Relaxed structures: C2/c NdB3O6(10-1) on Fd-3m Ge(100)

1 cell of NdB3O6(10-1) on 4 of Ge(100), with [010] along [011]; the film is strained by +1.5% and −1.0% in the plane and +0.2% along its normal. The learned potential PET-MAD placed the film on the substrate, for up to three pairs of terminations. DFT then relaxed up to 6 Å on each side of the interface, with the rest of the substrate held and the rest of the film rigid, and the same atoms of each slab alone.

The interface (36 B, 64 Ge, 8 H, 12 Nd and 72 O atoms), relaxed in r2SCAN+rVV10:
192
Lattice="8.0016 0 0 0 8.0016 0 0 0 56" pbc="T T F"
H 1.194 2.016 6.945
H 2.812 2.007 6.95
H 5.195 2.016 6.945
H 6.813 2.007 6.95
H 1.194 6.016 6.945
H 2.812 6.008 6.95
H 5.195 6.016 6.945
H 6.813 6.008 6.95
Ge 0.005 2.009 7.889
Ge 4.006 2.009 7.889
Ge 0.005 6.01 7.889
Ge 4.006 6.01 7.889
Ge 0.003 0.008 9.266
Ge 4.004 0.008 9.266
Ge 0.003 4.009 9.266
Ge 4.004 4.009 9.266
Ge 2.004 0.005 10.675
Ge 6.004 0.005 10.675
Ge 2.004 4.005 10.675
Ge 6.004 4.005 10.675
Ge 2.001 2.005 12.096
Ge 6.002 2.005 12.096
Ge 2.001 6.005 12.096
Ge 6.002 6.005 12.096
Ge 0 2 13.513
Ge 4.001 2 13.513
Ge 0 6.001 13.513
Ge 4.001 6.001 13.513
Ge 0 0 14.928
Ge 4.001 0 14.928
Ge 0 4.001 14.928
Ge 4.001 4.001 14.928
Ge 2 0 16.342
Ge 6.001 0 16.342
Ge 2 4.001 16.342
Ge 6.001 4.001 16.342
Ge 2 2 17.757
Ge 6.001 2 17.757
Ge 2 6.001 17.757
Ge 6.001 6.001 17.757
Ge 0 2 19.171
Ge 4.001 2 19.171
Ge 0 6.001 19.171
Ge 4.001 6.001 19.171
Ge 0 0 20.586
Ge 4.001 0 20.586
Ge 0 4.001 20.586
Ge 4.001 4.001 20.586
Ge 2 0 22
Ge 6.001 0 22
Ge 2 4.001 22
Ge 6.001 4.001 22
Ge 2 2 23.415
Ge 6.001 2 23.415
Ge 2 6.001 23.415
Ge 6.001 6.001 23.415
Ge 0.015 1.98 24.784
Ge 0.011 6.011 24.792
Ge 3.985 1.996 24.905
Ge 3.976 6.009 24.905
Ge 7.966 3.99 26.138
Ge 0.001 7.999 26.207
Ge 4.006 0.002 26.398
Ge 4.013 4.003 26.363
Ge 6.093 0.008 27.718
Ge 1.9 3.985 27.695
Ge 6.09 4.001 27.701
Ge 1.933 0.062 27.845
Ge 0.954 5.986 28.725
Ge 0.921 2.08 28.942
Ge 6.399 2.01 29.138
Ge 6.487 5.999 29.134
O 1.273 2.541 30.934
O 2.835 0.781 31.138
O 1.741 4.907 31.1
O 3.511 6.479 31.159
B 0.849 3.893 31.341
B 3.793 7.837 31.386
O 5.035 0.092 31.817
O 7.624 4.006 31.826
B 2.103 1.684 31.924
B 2.542 5.749 31.967
Nd 5.835 5.726 32.134
Nd 6.684 1.701 32.181
O 4.993 3.371 32.337
O 7.562 7.338 32.333
B 3.726 3.581 32.684
B 0.824 7.593 32.658
O 1.128 0.979 32.819
O 2.75 2.61 32.848
O 3.347 4.919 32.939
O 1.821 6.662 32.872
O 6.746 5.054 34.35
O 5.141 6.736 34.336
O 5.758 1.058 34.393
O 7.371 2.721 34.376
B 7.722 4.089 34.535
B 4.781 0.089 34.554
O 3.523 0.314 34.897
O 0.981 4.322 34.853
Nd 1.835 1.962 35.165
B 6.017 5.94 35.238
Nd 2.642 5.957 35.18
B 6.483 1.943 35.286
O 0.921 7.604 35.414
O 3.539 3.579 35.517
B 4.78 3.802 35.923
B 7.707 7.804 35.899
O 5.747 2.833 36.147
O 5.139 5.159 36.13
O 6.752 6.82 36.124
O 7.349 1.149 36.193
O 1.242 3.025 37.415
O 2.602 1.179 37.453
O 1.599 5.411 37.473
O 3.383 6.915 37.512
B 3.636 0.298 37.684
B 0.754 4.324 37.689
O 4.848 0.644 38.083
O 7.52 4.426 38.138
B 1.98 2.141 38.343
Nd 5.792 6.174 38.343
Nd 6.61 2.148 38.397
B 2.413 6.182 38.397
O 4.879 3.896 38.599
O 7.548 7.683 38.662
B 3.644 3.999 39.048
B 0.761 0.021 39.059
O 1.019 1.405 39.232
O 2.803 2.908 39.263
O 3.15 5.297 39.323
O 1.793 7.142 39.29
O 5.6 1.642 40.627
O 6.603 5.412 40.608
O 5.242 7.259 40.569
O 7.384 3.146 40.667
B 4.755 0.556 40.843
B 7.637 4.531 40.838
O 0.847 4.877 41.238
O 3.519 0.658 41.293
Nd 1.792 2.406 41.497
B 5.981 6.375 41.498
B 6.414 2.413 41.551
Nd 2.609 6.381 41.551
O 0.878 0.127 41.753
O 3.547 3.915 41.816
B 7.645 0.231 42.203
B 4.761 4.254 42.214
O 5.794 3.374 42.444
O 5.019 5.638 42.386
O 6.804 7.142 42.417
O 7.151 1.528 42.478
O 1.242 3.49 43.723
O 2.602 1.644 43.762
O 1.599 5.876 43.782
O 3.383 7.38 43.821
B 3.641 0.755 44.005
B 0.752 4.794 44.009
O 4.859 1.066 44.405
O 7.52 4.932 44.458
B 1.985 2.612 44.656
B 2.42 6.641 44.697
Nd 5.798 6.631 44.749
Nd 6.593 2.623 44.788
O 7.515 0.217 45.037
O 4.901 4.297 45.004
B 0.756 0.494 45.378
B 3.644 4.449 45.374
O 1.056 1.867 45.574
O 2.768 3.401 45.589
O 3.191 5.763 45.618
O 1.762 7.573 45.602
O 7.286 3.678 47.041
O 5.038 7.681 47.001
O 5.653 2.002 47.096
O 6.681 6.003 47.078
B 4.717 1.018 47.337
B 7.617 5.02 47.324
O 3.485 1.223 47.818
O 0.864 5.234 47.757
Nd 1.714 2.818 47.894
Nd 2.63 6.82 47.905
B 6.409 2.881 48.011
B 5.918 6.879 47.982
O 0.963 0.423 48.5
O 3.353 4.423 48.547
B 7.643 0.702 48.682
B 4.679 4.7 48.701
O 7.379 2.084 48.781
O 5.67 3.779 48.817
O 4.95 6.083 48.755
O 6.647 7.785 48.789

The strained slab of C2/c NdB3O6(10-1) alone (36 B, 12 Nd and 72 O atoms), relaxed in r2SCAN+rVV10:
120
Lattice="8.0016 0 0 0 8.0016 0 0 0 32" pbc="T T F"
O 2.773 0.782 7.296
O 1.05 2.484 7.332
O 1.795 4.785 7.304
O 3.522 6.482 7.339
B 0.788 3.873 7.408
B 3.782 7.874 7.403
O 5.107 0.154 7.541
O 7.464 4.151 7.555
B 2.033 1.69 8.099
B 2.535 5.692 8.108
Nd 6.74 1.775 8.17
Nd 5.826 5.779 8.159
O 4.973 3.373 8.271
O 7.594 7.371 8.275
B 3.739 3.561 8.758
B 0.827 7.561 8.758
O 2.8 2.574 9.006
O 1.772 6.581 9.009
O 1.156 0.902 9.078
O 3.406 4.899 9.093
O 7.356 2.773 10.344
O 5.199 6.786 10.317
O 5.766 1.11 10.374
O 6.779 5.107 10.354
B 4.816 0.122 10.601
B 7.731 4.122 10.584
O 3.585 0.311 11.033
O 0.969 4.324 10.979
Nd 1.862 1.95 11.25
B 6.498 1.984 11.284
Nd 2.662 5.948 11.267
B 6.039 5.981 11.253
O 0.968 7.593 11.579
O 3.539 3.586 11.661
B 4.797 3.828 11.977
B 7.73 7.828 11.961
O 5.153 5.196 12.132
O 7.373 1.189 12.183
O 5.785 2.87 12.169
O 6.747 6.862 12.16
O 2.624 1.191 13.524
O 1.264 3.038 13.485
O 1.622 5.423 13.543
O 3.405 6.927 13.583
B 3.658 0.31 13.755
B 0.776 4.336 13.76
O 4.87 0.656 14.154
O 7.543 4.438 14.209
B 2.003 2.153 14.414
Nd 5.815 6.186 14.414
Nd 6.633 2.16 14.467
B 2.436 6.194 14.467
O 4.901 3.908 14.669
O 7.571 7.695 14.732
B 0.783 0.033 15.13
B 3.666 4.011 15.119
O 1.041 1.417 15.302
O 2.825 2.921 15.333
O 3.172 5.309 15.394
O 1.816 7.154 15.36
O 5.265 7.271 16.639
O 5.623 1.654 16.698
O 7.406 3.158 16.737
O 6.625 5.424 16.678
B 4.777 0.568 16.914
B 7.659 4.543 16.909
O 0.869 4.889 17.308
O 3.542 0.67 17.363
Nd 1.814 2.418 17.568
B 6.437 2.425 17.622
Nd 2.632 6.393 17.622
B 6.004 6.387 17.568
O 0.9 0.139 17.824
O 3.57 3.927 17.887
B 7.667 0.243 18.273
B 4.784 4.266 18.284
O 7.173 1.541 18.548
O 5.817 3.386 18.515
O 5.042 5.65 18.457
O 6.826 7.154 18.488
O 2.624 1.656 19.833
O 1.264 3.502 19.794
O 1.622 5.888 19.852
O 3.405 7.392 19.892
B 3.663 0.768 20.075
B 0.775 4.806 20.079
O 4.881 1.078 20.476
O 7.543 4.944 20.528
B 2.007 2.625 20.726
Nd 5.82 6.644 20.819
B 2.442 6.653 20.767
Nd 6.616 2.635 20.858
O 7.537 0.229 21.108
O 4.923 4.309 21.075
B 0.778 0.506 21.449
B 3.667 4.461 21.444
O 1.079 1.879 21.645
O 2.79 3.413 21.659
O 3.214 5.775 21.689
O 1.784 7.585 21.673
O 7.309 3.69 23.112
O 6.703 6.015 23.149
O 5.06 7.693 23.072
O 5.675 2.014 23.167
B 4.739 1.03 23.407
B 7.64 5.032 23.394
O 0.887 5.246 23.828
O 3.507 1.235 23.888
Nd 1.736 2.83 23.965
Nd 2.652 6.832 23.975
B 6.431 2.893 24.082
B 5.941 6.891 24.052
O 0.985 0.435 24.57
O 3.376 4.435 24.617
B 7.666 0.715 24.753
B 4.702 4.712 24.771
O 4.973 6.095 24.826
O 7.402 2.096 24.852
O 5.692 3.791 24.887
O 6.67 7.797 24.86
